Relaxed surfaces of Y4MgFe (F-43m)

Miller indices refer to the conventional cell with roughly a = 13.9 Å. A slab's termination, or an adsorbate's site, needn't be the most stable one. Unless it was free, the lattice is the bulk crystal's, which may come from another functional.

A (111) slab (16 Fe, 16 Mg and 64 Y atoms), relaxed in r2SCAN with the first 40 atoms held:
96
Lattice="9.7927 0 0 0 16.9615 0 0 0 29.5831" pbc="T T F"
Fe 2.154 4.41 12.271
Fe 7.638 4.41 12.271
Fe 0 8.141 12.271
Fe 2.742 12.891 12.271
Fe 7.051 12.891 12.271
Fe 4.896 16.622 12.271
Y 3.055 1.764 12.655
Y 6.738 1.764 12.655
Y 4.896 4.954 12.655
Y 1.842 10.244 12.655
Y 7.951 10.244 12.655
Y 0 13.434 12.655
Mg 0 0 13.259
Mg 4.896 8.481 13.259
Y 0 3.427 13.937
Y 1.928 6.767 13.937
Y 7.864 6.767 13.937
Y 4.896 11.908 13.937
Y 2.968 15.248 13.937
Y 6.825 15.248 13.937
Y 4.896 0.702 15.646
Y 3.056 3.889 15.646
Y 6.736 3.889 15.646
Y 0 9.183 15.646
Y 1.84 12.37 15.646
Y 7.953 12.37 15.646
Mg 1.543 0.891 15.779
Mg 8.25 0.891 15.779
Fe 0 5.654 15.789
Mg 4.896 6.699 15.779
Mg 3.353 9.372 15.779
Mg 6.44 9.372 15.779
Fe 4.896 14.135 15.789
Mg 0 15.18 15.779
Y 0 3.527 17.643
Y 1.842 6.717 17.643
Y 7.951 6.717 17.643
Y 4.896 12.008 17.643
Y 3.055 15.198 17.643
Y 6.738 15.198 17.643
Fe 4.896 2.786 7.659
Fe 0 11.267 7.659
Y 1.848 1.103 7.781
Y 7.945 1.103 7.781
Y 4.896 6.37 7.769
Y 3.049 9.584 7.781
Y 6.744 9.584 7.781
Y 0 14.851 7.769
Mg 0 3.9 7.879
Mg 1.544 6.572 7.88
Mg 8.249 6.572 7.88
Mg 4.896 12.38 7.879
Mg 3.352 15.053 7.88
Mg 6.44 15.053 7.88
Y 4.896 0.728 9.655
Y 3.078 3.887 9.655
Y 6.715 3.887 9.655
Y 0 9.208 9.655
Y 1.818 12.368 9.655
Y 7.974 12.368 9.655
Y 0 2.131 10.665
Y 3.057 7.414 10.651
Y 6.736 7.414 10.651
Y 4.896 10.611 10.665
Y 1.839 15.895 10.651
Y 7.954 15.895 10.651
Y 0 5.65 10.832
Y 4.896 14.131 10.832
Y 3.059 1.753 18.682
Y 6.734 1.753 18.682
Y 4.896 4.935 18.689
Y 1.838 10.234 18.682
Y 7.955 10.234 18.682
Y 0 13.416 18.689
Y 4.896 8.464 18.781
Y 0 16.945 18.781
Fe 0 2.459 20.149
Fe 4.896 10.939 20.149
Fe 2.763 7.254 20.164
Fe 7.03 7.254 20.164
Fe 2.134 15.734 20.164
Fe 7.659 15.734 20.164
Y 1.893 4.556 20.536
Y 7.9 4.556 20.536
Y 0 7.825 20.544
Y 3.003 13.036 20.536
Y 6.789 13.036 20.536
Y 4.896 16.305 20.544
Mg 4.896 2.827 21.326
Mg 0 11.308 21.326
Y 1.786 1.047 21.792
Y 8.007 1.047 21.792
Y 4.896 6.401 21.809
Y 3.11 9.528 21.792
Y 6.683 9.528 21.792
Y 0 14.882 21.809

A (111) slab (16 Fe, 16 Mg and 64 Y atoms), relaxed in r2SCAN with the first 34 atoms held:
96
Lattice="9.7927 0 0 0 16.9615 0 0 0 29.4369" pbc="T T F"
Y 4.896 0.6 11.94
Y 2.968 3.94 11.94
Y 6.825 3.94 11.94
Y 0 9.081 11.94
Y 1.928 12.421 11.94
Y 7.864 12.421 11.94
Y 1.84 1.062 13.648
Y 7.953 1.062 13.648
Y 4.896 6.356 13.648
Y 3.056 9.543 13.648
Y 6.736 9.543 13.648
Y 0 14.837 13.648
Fe 4.896 2.827 13.791
Mg 0 3.872 13.782
Mg 1.543 6.545 13.782
Mg 8.25 6.545 13.782
Fe 0 11.308 13.791
Mg 4.896 12.353 13.782
Mg 3.353 15.026 13.782
Mg 6.44 15.026 13.782
Y 4.896 0.7 15.646
Y 3.055 3.89 15.646
Y 6.738 3.89 15.646
Y 0 9.181 15.646
Y 1.842 12.371 15.646
Y 7.951 12.371 15.646
Y 0 2.125 16.653
Y 3.056 7.419 16.653
Y 6.736 7.419 16.653
Y 4.896 10.605 16.653
Y 1.84 15.899 16.653
Y 7.953 15.899 16.653
Y 0 5.654 16.787
Y 4.896 14.135 16.787
Y 1.841 1.068 7.779
Y 7.951 1.068 7.779
Y 4.896 6.398 7.781
Y 3.055 9.548 7.779
Y 6.738 9.548 7.779
Y 0 14.879 7.781
Y 4.896 2.793 8.519
Y 0 11.274 8.519
Y 1.971 4.523 8.774
Y 7.821 4.523 8.774
Y 0 7.862 8.778
Y 2.925 13.004 8.774
Y 6.868 13.004 8.774
Y 4.896 16.343 8.778
Fe 2.849 1.672 10.118
Fe 6.944 1.672 10.118
Fe 4.896 5.152 10.097
Fe 2.047 10.153 10.118
Fe 7.745 10.153 10.118
Fe 0 13.633 10.097
Y 3.083 7.437 10.639
Y 6.71 7.437 10.639
Y 1.813 15.918 10.639
Y 7.98 15.918 10.639
Y 0 2.109 10.668
Y 4.896 10.59 10.668
Mg 0 5.641 11.234
Mg 4.896 14.121 11.234
Fe 2.189 4.416 18.383
Fe 7.604 4.416 18.383
Fe 0 8.168 18.356
Fe 2.708 12.897 18.383
Fe 7.085 12.897 18.383
Fe 4.896 16.649 18.356
Y 3.043 1.753 18.646
Y 6.75 1.753 18.646
Y 4.896 4.99 18.624
Y 1.853 10.234 18.646
Y 7.939 10.234 18.646
Y 0 13.471 18.624
Mg 0 0.012 19.186
Mg 4.896 8.493 19.186
Y 0 3.423 19.844
Y 4.896 11.904 19.844
Y 1.941 6.791 19.862
Y 7.852 6.791 19.862
Y 2.956 15.272 19.862
Y 6.837 15.272 19.862
Y 4.896 0.623 21.437
Y 2.965 3.937 21.43
Y 6.828 3.937 21.43
Y 0 9.104 21.437
Y 1.931 12.418 21.43
Y 7.862 12.418 21.43
Mg 1.536 0.91 21.712
Mg 8.257 0.91 21.712
Fe 0 5.661 21.695
Mg 4.896 6.706 21.692
Mg 3.361 9.39 21.712
Mg 6.432 9.39 21.712
Fe 4.896 14.141 21.695
Mg 0 15.187 21.692

A (110) slab (16 Fe, 16 Mg and 64 Y atoms, net moment 2.1 μB), relaxed in r2SCAN with the first 48 atoms held:
96
Lattice="9.7927 0 0 0 13.849 0 0 0 33.3423" pbc="T T F"
Y 0 0.858 12.546
Y 4.896 2.602 12.546
Fe 2.742 5.401 12.546
Fe 7.051 5.401 12.546
Y 0 6.067 12.546
Y 2.968 8.288 12.546
Y 6.825 8.288 12.546
Y 4.896 11.247 12.546
Mg 1.543 11.478 12.546
Mg 8.25 11.478 12.546
Mg 0 9.296 14.09
Y 3.056 0 14.386
Y 6.736 0 14.386
Y 1.842 3.462 14.388
Y 7.951 3.462 14.388
Y 4.896 5.561 14.475
Fe 4.896 8.448 14.701
Fe 0 1.523 15.288
Y 0 12.485 15.514
Y 1.84 6.925 15.603
Y 7.953 6.925 15.603
Y 3.055 10.387 15.601
Y 6.738 10.387 15.601
Mg 4.896 2.371 15.9
Y 1.928 1.364 17.443
Y 7.864 1.364 17.443
Y 0 4.323 17.443
Mg 3.353 4.553 17.443
Mg 6.44 4.553 17.443
Y 4.896 7.782 17.443
Y 0 9.527 17.443
Fe 2.154 12.326 17.443
Fe 7.638 12.326 17.443
Y 4.896 12.991 17.443
Mg 4.896 2.371 18.986
Y 1.84 6.925 19.283
Y 7.953 6.925 19.283
Y 3.055 10.387 19.284
Y 6.738 10.387 19.284
Y 0 12.485 19.371
Fe 0 1.523 19.597
Fe 4.896 8.448 20.185
Y 4.896 5.561 20.411
Y 3.056 0 20.499
Y 6.736 0 20.499
Y 1.842 3.462 20.497
Y 7.951 3.462 20.497
Mg 0 9.296 20.796
Y 0 11.81 6.864
Y 1.929 1.194 7.545
Y 7.864 1.194 7.545
Y 4.896 12.752 7.611
Mg 3.338 4.476 7.722
Mg 6.455 4.476 7.722
Y 4.896 7.65 7.757
Y 0 4.126 7.962
Fe 2.283 12.559 8.21
Fe 7.51 12.559 8.21
Mg 4.896 2.232 9.054
Y 2.992 10.334 9.534
Y 6.801 10.334 9.534
Fe 0 1.606 9.562
Y 1.932 6.84 9.65
Y 7.861 6.84 9.65
Y 0 12.596 9.881
Fe 4.896 8.273 10.253
Y 4.896 5.48 10.586
Y 3.089 0.003 10.679
Y 6.704 0.003 10.679
Y 1.858 3.386 10.718
Y 7.935 3.386 10.718
Mg 0 9.257 10.987
Y 0 0.789 22.289
Y 0 6.098 22.324
Y 2.981 8.365 22.329
Y 6.812 8.365 22.329
Y 4.896 11.326 22.323
Y 4.896 2.454 22.35
Fe 2.651 5.51 22.426
Fe 7.141 5.51 22.426
Mg 1.555 11.48 22.377
Mg 8.237 11.48 22.377
Y 4.896 5.477 23.932
Mg 0 9.234 24.014
Y 1.838 3.383 24.057
Y 7.955 3.383 24.057
Y 2.982 0.034 24.193
Y 6.811 0.034 24.193
Fe 4.896 8.37 24.534
Fe 0 1.194 25.007
Y 2.039 6.85 25.145
Y 7.754 6.85 25.145
Y 3.109 10.347 25.22
Y 6.684 10.347 25.22
Y 0 12.375 25.244
Mg 4.896 2.575 25.561

A (100) slab (8 Fe, 8 Mg and 32 Y atoms, net moment 1.6 μB), relaxed in r2SCAN with the first 19 atoms held:
48
Lattice="9.7927 0 0 0 9.7927 0 0 0 28.3014" pbc="T T F"
Y 3.056 3.056 12.203
Y 6.736 3.056 12.203
Y 3.056 6.736 12.203
Y 6.736 6.736 12.203
Y 4.896 0 13.061
Y 0 1.928 13.567
Y 0 7.864 13.567
Fe 2.154 0 13.727
Fe 7.638 0 13.727
Mg 1.543 4.896 14.575
Mg 8.25 4.896 14.575
Y 4.896 4.896 14.805
Y 3.055 1.842 15.666
Y 6.738 1.842 15.666
Y 3.055 7.951 15.666
Y 6.738 7.951 15.666
Y 0 0 16.526
Mg 0 3.353 16.757
Mg 0 6.44 16.757
Mg 3.335 0 7.768
Mg 6.458 0 7.768
Y 0 0 8.198
Y 1.841 3.029 8.863
Y 7.952 3.029 8.863
Y 1.841 6.763 8.863
Y 7.952 6.763 8.863
Y 4.896 4.896 9.693
Mg 4.896 1.595 9.844
Mg 4.896 8.198 9.844
Fe 0 2.066 10.579
Fe 0 7.727 10.579
Y 1.963 0 10.874
Y 7.83 0 10.874
Y 0 4.896 11.336
Y 3.031 4.896 17.583
Y 6.762 4.896 17.583
Fe 4.896 2.691 17.827
Fe 4.896 7.102 17.827
Y 4.896 0 18.382
Y 1.998 1.985 19.105
Y 7.795 1.985 19.105
Y 1.998 7.808 19.105
Y 7.795 7.808 19.105
Y 0 4.896 19.914
Fe 2.694 4.896 20.197
Fe 7.099 4.896 20.197
Y 4.896 3.188 20.606
Y 4.896 6.605 20.606

A (211) slab (16 Fe, 16 Mg and 64 Y atoms, net moment 1.9 μB), relaxed in r2SCAN with the first 42 atoms held:
96
Lattice="9.7927 0 0 0 23.9872 0 0 0 26.2684" pbc="T T F"
Y 4.896 16.779 11.077
Y 4.896 2.496 11.179
Y 4.896 20.485 11.177
Mg 1.543 2.629 11.368
Mg 8.25 2.629 11.368
Mg 4.896 10.625 11.522
Y 1.842 12.489 11.54
Y 7.951 12.489 11.54
Y 1.84 18.487 11.539
Y 7.953 18.487 11.539
Y 1.928 8.783 11.59
Y 7.864 8.783 11.59
Fe 2.742 15.112 12.06
Fe 7.051 15.112 12.06
Y 3.056 5.5 12.242
Y 6.736 5.5 12.242
Y 3.055 23.492 12.241
Y 6.738 23.492 12.241
Y 0 15.496 12.604
Y 0 21.492 12.601
Fe 0 7.116 12.965
Mg 4.896 8.105 13.304
Y 4.896 13.63 13.304
Fe 4.896 18.63 13.304
Y 0 0.787 13.904
Y 0 4.493 14.004
Y 0 10.491 14.006
Mg 3.353 10.625 14.195
Mg 6.44 10.625 14.195
Mg 0 18.62 14.349
Y 3.056 2.496 14.366
Y 6.736 2.496 14.366
Y 2.968 16.779 14.417
Y 6.825 16.779 14.417
Y 3.055 20.485 14.367
Y 6.738 20.485 14.367
Fe 2.154 23.108 14.887
Fe 7.638 23.108 14.887
Y 1.842 7.501 15.067
Y 7.951 7.501 15.067
Y 1.84 13.496 15.069
Y 7.953 13.496 15.069
Mg 4.896 16.113 7.847
Y 4.896 21.641 7.803
Y 0 8.132 8.226
Fe 4.896 2.768 8.278
Y 0 12.518 8.483
Y 0 18.569 8.511
Mg 3.333 18.672 8.575
Mg 6.46 18.672 8.575
Mg 0 2.689 8.677
Y 2.977 4.626 8.675
Y 6.816 4.626 8.675
Y 3.004 0.838 8.809
Y 6.788 0.838 8.809
Y 2.802 10.308 8.784
Y 6.991 10.308 8.784
Fe 2.272 7.227 9.464
Fe 7.52 7.227 9.464
Y 1.848 15.531 9.519
Y 7.945 15.531 9.519
Y 1.882 21.484 9.595
Y 7.911 21.484 9.595
Y 4.896 7.509 9.838
Y 4.896 13.458 9.865
Fe 0 10.442 10.033
Fe 4.896 23.054 10.007
Mg 0 0.117 10.449
Y 0 5.633 10.485
Y 4.896 23.589 15.365
Y 4.896 5.528 15.552
Fe 4.896 15.194 15.838
Fe 0 2.679 16
Y 0 21.61 15.956
Mg 0 16.079 16.218
Y 4.896 8.855 16.546
Y 4.896 12.544 16.74
Y 4.896 18.457 16.673
Mg 1.556 18.676 17.013
Mg 8.237 18.676 17.013
Y 1.782 0.823 17.132
Y 8.011 0.823 17.132
Y 1.81 4.547 17.057
Y 7.983 4.547 17.057
Mg 4.896 2.563 17.179
Y 1.772 10.331 17.225
Y 8.021 10.331 17.225
Fe 2.877 7.245 17.621
Fe 6.916 7.245 17.621
Y 2.965 21.641 17.583
Y 6.828 21.641 17.583
Y 3.011 15.511 17.691
Y 6.781 15.511 17.691
Y 0 13.291 17.975
Y 0 7.462 18.101
Fe 0 22.576 18.472
